Relaxed structures: amorphous Al21Si10Te69 oxide

A learned potential made each cell by melting and quenching, and DFT then relaxed it at 0 K.

A cell of the glass, with its volume free (Al8O66Si3Te24), relaxed in r2SCAN+rVV10:
101
Lattice="11.5807 0 0 0 11.5807 0 0 0 11.5807" pbc="T T T"
O 0.551 3.693 0.02
O 1.032 6.332 0.008
Te 5.863 7.366 0.196
O 3.328 1.723 0.284
O 8.099 10.841 0.305
Te 1.798 0.644 0.37
Te 1.184 8.1 0.529
O 4.547 5.605 0.551
Te 9.306 8.5 0.788
O 5.191 8.919 1.079
Te 1.393 4.611 1.413
O 5.883 1.346 1.593
O 9.209 6.805 1.575
O 2.73 7.87 1.651
O 11.285 10.628 1.759
O 6.466 6.609 1.854
O 9.097 1.045 2.118
O 2.129 0.182 2.232
O 0.086 7.676 2.167
O 1.496 2.859 2.331
O 11.358 4.902 2.26
Te 7.86 11.239 2.334
Te 3.699 9.369 2.433
O 8.573 9.379 2.408
O 5.79 3.864 2.604
Al 10.366 6.241 2.766
Te 5.095 5.667 2.887
Te 9.297 2.975 3.098
Te 0.559 11.167 3.277
O 3.803 2.092 3.442
O 1.637 9.522 3.495
Te 5.713 2.267 3.661
Si 2.399 2.86 3.697
O 4.381 8.081 3.652
O 2.757 4.458 3.934
O 9.444 4.994 3.938
Al 0.454 8.157 3.901
O 7.795 2.621 4.147
O 10.624 2.223 4.152
O 6.211 5.899 4.328
O 10.59 7.13 4.292
O 8.529 11.111 4.308
O 1.749 6.997 4.369
O 4.251 10.415 4.514
O 10.982 9.614 4.626
O 1.613 2.186 4.927
Te 9.093 9.436 5.007
O 5.273 3.344 5.338
O 0.496 4.574 5.327
Te 2.08 5.569 5.503
Al 11.556 2.832 5.58
Te 4.327 8.888 5.635
Te 9.924 5.692 5.751
Al 6.559 6.687 5.822
O 6.156 8.47 5.768
O 8.275 6.624 5.974
Te 3.209 0.246 6.12
O 1.684 10.681 6.125
O 9.909 3.665 6.227
O 9.013 10.21 6.749
O 0.898 6.73 6.834
O 5.478 5.946 6.971
O 4.312 10.478 7.025
O 0.181 2.022 7.111
Te 7.373 0.07 7.177
Te 5.621 3.418 7.201
O 7.408 3.845 7.301
O 5.908 1.5 7.362
O 8.73 1.293 7.471
Al 8.963 3.034 7.535
Al 0.837 10.036 7.591
O 2.687 1.105 7.744
O 11.159 8.812 7.847
Si 1.071 1.287 8.21
O 2.172 9.002 8.247
O 9.56 5.985 8.304
O 2.96 6.092 8.284
Al 4.682 6.447 8.428
O 0.529 11.396 8.572
Te 1.316 6.882 8.65
O 4.834 8.187 8.684
Te 9.552 8.558 8.851
O 7.367 11.128 9.022
O 9.612 3.375 9.139
O 0.447 4.902 9.107
Te 3.609 9.406 9.499
O 1.24 2.12 9.56
O 5.296 5.403 9.664
Te 10.119 5.067 9.792
O 9.681 10.115 9.923
Al 1.425 3.72 10.087
O 10.369 7.582 10.255
Te 8.666 0.305 10.376
O 3.003 4.265 10.41
O 2.932 8.031 10.576
O 7.304 1.607 10.791
Si 4.495 4.615 10.828
O 5.386 3.272 11.121
O 2.523 10.616 11.339
Te 5.373 1.41 11.377
O 7.673 8.124 11.438

A cell of the glass, with its volume free (Al6O65Si4Te24), relaxed in r2SCAN+rVV10:
99
Lattice="11.3948 0 0 0 11.3948 0 0 0 11.3948" pbc="T T T"
O 0.501 9.031 0.491
O 9.411 3.404 0.62
O 2.868 4.904 0.607
O 3.333 9.345 0.843
Si 7.283 11.248 0.824
Te 0.09 2.87 0.886
O 7.321 7.278 0.96
Te 5.494 3.987 1.183
O 1.723 1.831 1.32
O 4.555 6.933 1.33
Si 3.272 1.421 1.419
Te 2.298 6.45 1.502
O 6.052 10.502 1.521
O 6.98 3.017 1.657
O 8.218 0.75 1.774
O 4.218 2.667 1.916
Al 4.432 10.187 1.996
Al 8.728 2.418 2.085
O 10.625 2 2.267
Te 8.631 7.363 2.296
O 3.409 0.163 2.389
O 0.966 5.453 2.449
O 7.735 5.798 3.045
Te 4.976 7.029 3.144
Te 0.326 9.649 3.229
O 5.122 4.566 3.298
O 3.155 6.387 3.316
O 7.475 8.464 3.346
O 4.462 8.958 3.294
O 9.922 9.269 3.374
O 0.898 7.925 3.6
O 8.817 3.322 3.66
O 10.149 5.867 3.915
Al 0.478 6.238 3.974
Te 3.506 3.944 4.129
O 5.332 11.124 4.366
Te 6.07 1.413 4.569
Te 8.621 4.926 4.559
O 4.067 2.312 4.847
O 7.872 0.63 4.996
Te 0.926 1.284 4.955
Al 4.755 9.533 5.006
O 0.673 10.366 4.977
O 10.451 1.167 5.117
Te 8.129 9.254 5.066
O 4.258 7.691 5.374
O 1.197 5.765 5.456
O 1.085 3.013 5.656
O 6.766 3.564 5.663
O 6.344 9.145 5.742
O 3.992 4.848 5.752
O 8.474 7.561 5.806
O 3.348 10.205 5.836
Te 9.037 1.243 6.448
Al 0.668 4.506 6.5
O 5.851 1.358 6.554
O 1.418 0.634 6.717
O 10.291 4.512 6.734
Te 3.801 6.544 6.764
Te 1.895 10.157 6.989
O 9.191 10.909 7.104
O 5.682 6.068 7.161
Te 5.884 3.202 7.254
Te 7.073 7.344 7.7
O 8.128 5.742 7.853
O 1.472 4.613 8.049
Si 9.675 5.245 8.022
O 4.472 8.214 8.126
O 10.463 1.782 8.157
Te 5.046 10.739 8.248
O 7.396 2.991 8.344
O 10.587 6.58 8.271
O 3.002 10.893 8.372
O 7.049 10.339 8.664
O 5.036 1.122 9.009
Te 0.571 1.292 9.101
O 9.263 8.795 9.126
O 0.353 10.83 9.133
O 9.735 4.299 9.37
O 3.458 6.042 9.367
Te 8.738 10.579 9.439
O 6.69 7.22 9.603
Te 2.119 4.809 9.837
Te 10.891 7.582 9.864
O 2.382 8.586 9.904
Te 4.286 8.043 10.033
O 4.825 9.96 9.995
Te 8.376 3.31 10.284
O 0.782 6.016 10.486
Si 5.208 1.471 10.592
O 5.281 3.079 10.772
O 7.438 4.85 10.769
Al 7.774 6.581 10.815
O 11.098 1.567 10.857
O 9.544 6.788 10.877
O 6.606 0.839 11.065
Te 1.896 10.002 11.157
O 3.859 0.967 11.349
O 8.184 10.192 11.302

A cell of the glass, with its volume free (Al8O66Si3Te24), relaxed in r2SCAN+rVV10:
101
Lattice="11.4879 0 0 0 11.4879 0 0 0 11.4879" pbc="T T T"
O 1.409 2.459 0.118
O 3.381 4.258 0.319
O 2.33 11.274 0.431
Te 6.536 1.525 0.505
O 7.164 3.269 0.46
Te 10.148 1.527 0.557
O 10.392 7.012 0.767
O 2.895 7.054 0.806
O 8.455 0.838 0.933
O 0.893 8.66 0.969
Te 5.698 9.185 1.086
O 8.031 5.632 1.22
Te 4.169 5.699 1.192
O 7.566 9.381 1.16
Te 2.506 1.441 1.305
Te 0.915 6.735 1.381
O 10.616 10.526 1.534
O 9.536 3.232 1.783
Al 7.867 4.013 2.044
O 4.903 10.592 2.126
O 1.046 0.96 2.394
Te 0.598 9.911 2.482
O 2.767 5.245 2.702
O 6.561 3.334 3.04
Te 8.088 8.134 2.994
O 6.181 8.377 3.021
O 0.282 4.577 3.07
Al 10.258 3.722 3.397
O 11.205 8.464 3.445
Te 9.204 0.114 3.689
O 8.819 4.665 3.73
O 3.662 0.608 3.829
O 8.717 9.73 3.849
Al 0.566 1.321 4.108
O 10.521 2.158 4.115
O 1.925 2.629 4.119
Te 4.581 10.447 4.106
O 11.027 11.167 4.088
O 6.294 11.316 4.22
Te 1.734 4.913 4.251
O 4.32 3.403 4.531
O 1.526 6.934 4.499
Si 5.977 3.442 4.554
O 7.867 7.236 4.712
Si 0.393 8.03 4.903
Al 8.063 5.511 5.082
O 6.49 4.794 5.269
Te 3.231 1.959 5.35
O 8.688 0.362 5.489
O 1.483 0.688 5.508
O 6.37 2.161 5.509
O 11.302 4.812 5.587
O 1.049 9.327 5.558
O 10.658 7.432 5.819
Te 6.677 0.271 6.099
O 7.188 9.697 6.096
O 4.684 10.901 6.163
Al 1.135 10.771 6.498
O 2.07 3.351 6.714
O 8.837 5.488 6.727
Te 6.491 8.107 6.795
O 3.563 8.524 6.856
Te 10.832 5.897 6.99
Te 3.103 6.738 7.059
Te 9.59 10.076 7.281
O 1.296 6.823 7.435
O 11.145 11.152 7.392
O 8.042 7.724 7.739
O 2.404 10.797 7.706
Al 4.118 10.026 7.833
O 10.812 3.336 7.982
O 8.426 11.299 8.095
Te 1.355 2.572 8.236
O 5.695 9.087 8.262
O 6.246 6.014 8.508
Al 8.012 6 8.462
O 5.358 0.012 8.636
O 3.282 1.837 8.698
Te 9.209 2.644 8.706
O 3.676 6.625 8.87
Te 5.04 2.388 9.038
O 8.317 4.234 8.992
O 9.905 9.199 8.966
O 4.475 4.203 9.229
O 1.585 4.054 9.315
Si 4.96 5.751 9.435
O 3.531 9.815 9.647
Te 6.778 10.669 9.592
Te 2.118 10.981 9.762
O 8.701 6.638 10.03
O 0.809 9.584 10
O 7.204 1.079 10.189
O 10.368 0.068 10.509
O 9.916 2.669 10.504
Te 10.515 9.674 10.732
O 4.859 2.011 10.88
Al 1.82 4.11 11.045
O 5.158 6.147 10.989
O 5.681 10.646 11.216
O 0.835 5.502 11.431
Te 9.424 5.601 11.415

A cell of the glass, with its volume free (Al8O68Si4Te24), relaxed in r2SCAN+rVV10:
104
Lattice="11.5189 0 0 0 11.5189 0 0 0 11.5189" pbc="T T T"
O 4.496 2.324 0.005
Te 2.43 10.042 0.016
O 8.357 3.442 0.122
O 0.686 10.707 0.098
O 5.331 10.766 0.46
O 9.985 0.53 0.573
O 11.461 7.556 0.658
O 9.071 8.703 0.793
O 0.908 4.945 1.031
Te 11.164 3.509 1.1
O 7.448 5.854 1.114
O 0.853 2.079 1.188
O 7.621 11.194 1.192
Te 9.677 7.093 1.34
Si 4.793 2.643 1.611
O 5.678 3.992 1.634
O 6.472 8.663 1.7
O 2.33 9.234 1.834
Al 6.002 11.258 2.126
O 2.741 0.362 2.238
Si 6.289 5.389 2.219
Te 9.197 11.244 2.175
O 5.573 1.42 2.265
O 5.085 6.46 2.319
O 3.393 2.907 2.414
Al 1.856 1.954 2.694
O 9.059 1.48 2.795
Te 2.239 5.156 2.918
O 4.751 10.027 2.898
Al 5.332 8.09 2.962
O 0.911 6.563 3.202
O 1.15 3.649 3.255
Te 2.925 10.359 3.332
O 7.027 5.23 3.642
O 7.13 11.036 3.604
O 0.945 1.036 3.985
O 3.871 8.034 4.123
O 10.039 3.741 4.189
O 10.288 7.87 4.23
O 6.594 7.985 4.238
Al 9.093 2.283 4.347
Si 0.158 7.112 4.549
O 2.697 5.207 4.775
O 4.556 0.391 4.961
Te 4.852 2.203 4.995
Al 6.824 6.354 4.955
O 7.566 2.5 5.177
Te 6.549 10.08 5.155
O 11.351 5.798 5.438
O 1.146 8.127 5.36
O 10.076 1.267 5.47
Si 10.746 4.298 5.516
O 8.34 9.635 5.488
Al 9.184 8.124 5.576
O 3.096 2.522 5.657
O 5.239 6 5.698
Te 0.38 1.037 5.759
Te 3.835 7.239 5.839
O 0.079 10.577 5.77
O 8.299 6.623 5.932
O 0.556 3.422 5.981
Al 2.226 4.002 5.974
O 2.764 9.912 6.449
O 6.843 11.311 6.749
O 5.513 2.414 6.83
O 9.702 4.196 6.751
O 5.061 8.431 6.767
Te 0.998 9.361 6.926
Te 7.398 2.719 7.105
O 10.081 8.518 7.077
O 7.142 4.562 7.159
Al 8.643 5.54 7.424
O 2.657 4.807 7.477
Te 8.355 11.1 7.949
Te 3.334 11.274 8.025
O 10.378 6.262 8.069
O 1.455 11.095 8.225
O 7.965 9.314 8.422
Te 4.136 4.673 8.634
O 8.005 6.829 8.605
O 3.707 2.668 8.749
O 3.939 6.823 8.735
Te 9.482 8.012 8.831
Te 5.188 8.226 8.798
Te 11.036 4.667 9.034
O 3.874 9.68 8.98
O 9.119 4.463 9.231
O 7.164 0.13 9.326
O 6.834 2.914 9.382
O 10.173 10.485 9.565
O 9.346 1.554 9.744
O 3.149 0.497 9.923
O 0.57 6.151 9.887
O 3.216 4.6 10.286
Te 10.965 0.379 10.438
Te 2.933 2.391 10.446
Te 7.62 1.7 10.577
O 1.839 8.476 10.593
O 11.255 3.51 10.713
Te 7.853 5.03 10.797
O 5.008 8.238 10.861
O 9.488 6.063 11.18
Te 1.478 6.719 11.429
Te 6.474 9.35 11.511

A cell of the glass, with its volume free (Al6O65Si4Te24), relaxed in r2SCAN+rVV10:
99
Lattice="11.408 0 0 0 11.408 0 0 0 11.408" pbc="T T T"
O 2.027 5.337 0
O 1.253 10.466 0.004
O 3.349 0.909 0.089
O 3.758 9.204 0.067
Te 4.039 6.1 0.171
Te 7.802 10.345 0.203
O 5.834 11.134 0.252
O 6.736 3.09 0.851
Te 11.18 11.159 0.975
Te 8.576 3.107 1.22
O 11.289 4.676 1.161
Te 4.226 11.062 1.17
O 4.228 4.597 1.289
Te 7.315 6.879 1.287
Al 5.745 4.018 1.988
O 5.546 7.737 2.014
O 8.488 1.446 2.142
Te 1.432 3.893 2.061
O 10.984 9.505 2.117
O 4.72 1.232 2.358
O 6.805 5.352 2.42
O 8.189 9.379 2.398
O 1.264 0.173 2.536
O 1.687 5.46 3.01
O 9.608 6.987 3.18
O 0.198 3.147 3.353
Te 9.638 9.317 3.514
Te 2.068 10.146 3.492
O 5.352 3.354 3.579
O 2.614 2.609 3.752
O 3.487 7.44 3.884
Te 5.342 7.759 3.906
O 9.598 11.301 3.94
O 5.307 9.622 3.966
Te 4.391 1.78 4.126
Te 8.34 1.243 4.303
Al 2.407 6.165 4.438
Te 10.197 5.893 4.534
O 3.077 11.381 4.501
O 6.849 0.191 4.738
O 8.718 4.702 4.728
Te 1.019 1.954 4.784
O 0.823 9.892 4.861
O 7.572 8.834 5.212
O 1.088 6.974 5.293
O 3.127 4.914 5.385
Te 6.814 4.813 5.474
Al 6.194 10.056 5.539
O 0.099 3.255 5.974
O 9.735 7.171 5.955
O 9.515 1.365 6.08
O 2.415 2.032 6.218
O 5.082 8.738 6.316
O 7.358 3.282 6.438
Te 0.67 8.378 6.539
O 7.244 6.179 6.671
Te 8.252 8.175 6.832
O 5.194 4.223 6.927
Si 3.73 4.953 6.862
O 9.543 9.63 6.904
Te 9.881 2.945 7.019
O 2.511 8.714 6.954
O 4.484 0.441 7.106
O 3.972 6.511 7.196
O 6.813 10.4 7.213
Te 2.636 0.43 7.307
Si 4.006 8.104 7.299
Al 6.299 3.143 8.015
O 2.746 4.254 7.968
O 0.453 7.062 8.067
O 6.989 1.502 8.198
O 10.537 1.96 8.471
O 0.481 10.039 8.455
O 9.483 5.917 8.726
Te 6.089 11.358 8.657
Te 10.08 10.305 8.753
O 2.335 1.56 8.877
O 4.218 8.463 8.891
O 4.885 2.702 9.069
O 7.37 4.13 9.07
Si 10.638 7.019 9.142
O 9.78 8.417 9.206
O 2.872 10.689 9.376
Te 7.675 5.893 9.517
Te 3.298 3.456 9.602
O 7.675 10.678 9.687
O 4.272 5.194 9.93
O 0.101 4.094 10.014
Te 2.678 8.941 10.002
Al 10.8 2.511 10.138
Al 1.982 0.505 10.421
O 11.257 6.667 10.607
O 0.516 1.401 10.883
O 9.973 10.31 11.014
O 9.284 2.378 11.055
Si 0.434 5.235 11.092
O 8.432 5.637 11.233
O 7.348 8.58 11.262
O 6.023 6.252 11.366

A cell of the glass, with its volume free (Al8O66Si3Te24), relaxed in r2SCAN+rVV10:
101
Lattice="11.5737 0 0 0 11.5737 0 0 0 11.5737" pbc="T T T"
Al 0.24 1.115 0.244
O 7.758 8.157 0.538
O 4.272 2.863 0.7
O 9.389 4.484 0.724
Te 9.333 9.183 0.69
O 1.046 11.103 0.79
O 1.883 1.908 0.891
Te 11.283 4.229 0.947
O 3.75 6.129 0.949
O 6.112 10.536 1.036
O 6.518 5.83 1.388
O 10.869 1.493 1.835
O 0.647 6.742 1.773
O 4.917 8.314 2.032
O 2.173 4.266 2.329
Te 4.932 6.159 2.359
O 9.814 8.116 2.384
Te 1.327 10.278 2.402
O 8.45 11.56 2.445
Te 3.466 2.951 2.513
Te 6.305 9.364 2.67
O 4.899 4.168 2.904
O 11.074 10.49 2.986
Te 10.045 0.599 3.224
Te 8.023 4.273 3.172
Te 1.706 6.31 3.231
O 2.005 0.044 3.536
Te 6.614 0.939 3.511
O 8.084 2.412 3.592
O 9.869 4.472 3.578
O 5.385 10.732 3.596
O 7.877 7.068 3.84
O 0.607 5.11 4.242
Te 9.549 7.859 4.196
O 1.088 7.822 4.307
O 8.989 9.565 4.712
O 5.862 8.239 4.825
O 5.631 1.924 4.911
O 7.353 4.792 4.858
O 7.468 0.219 5.019
O 2.617 2.415 4.991
Al 2.034 0.796 5.139
Al 6.8 6.573 5.243
Te 10.731 4.588 5.46
O 10.034 2.756 5.653
O 0.404 0.883 5.807
O 5.339 5.982 5.939
Al 8.507 10.729 5.937
Al 1.466 8.024 6.028
Te 4.777 9.142 6.116
O 3.229 8.079 6.165
Te 6.779 2.588 6.358
Al 2.24 3.392 6.366
O 2.708 11.287 6.445
Si 10.675 1.509 6.549
O 0.544 3.886 6.513
O 7.951 7.101 6.52
O 9.603 0.312 6.57
O 3.082 4.853 6.714
O 0.719 9.476 6.662
O 0.437 6.81 6.816
O 5.272 3.515 7.003
Si 4.639 5.055 7.004
O 7.877 9.894 7.336
O 5.652 8.413 7.618
O 6.472 1.225 7.665
Te 1.331 10.902 7.682
O 2.148 2.277 7.773
Te 7.695 8.167 8.042
O 10.933 1.828 8.138
O 9.812 8.194 8.123
Te 10.941 6.689 8.359
O 4.946 5.614 8.515
O 7.59 3.451 8.627
O 2.311 9.893 8.997
Te 0.907 2.865 9.073
Te 6.54 2.069 9.527
O 0.588 7.388 9.526
Te 9.484 11.357 9.526
O 3.415 7.68 9.562
O 8.228 1.167 9.9
O 1.194 1.221 10.07
O 5.695 0.114 10.158
O 2.611 3.407 10.184
Te 4.157 6.06 10.203
Te 8.787 4.075 10.343
O 8.133 5.836 10.328
Si 2.714 8.972 10.306
O 8.518 9.956 10.374
O 5.698 7.014 10.626
Te 5.759 9.978 10.819
O 10.451 0.137 11.051
Te 3.147 1.823 11.066
O 3.861 9.881 11.078
O 7.327 3.228 11.164
O 0.161 5.45 11.157
O 11.235 2.817 11.262
Al 0.463 7.222 11.436
O 10.434 8.009 11.386
Al 7.136 6.625 11.535
O 1.724 8.471 11.459
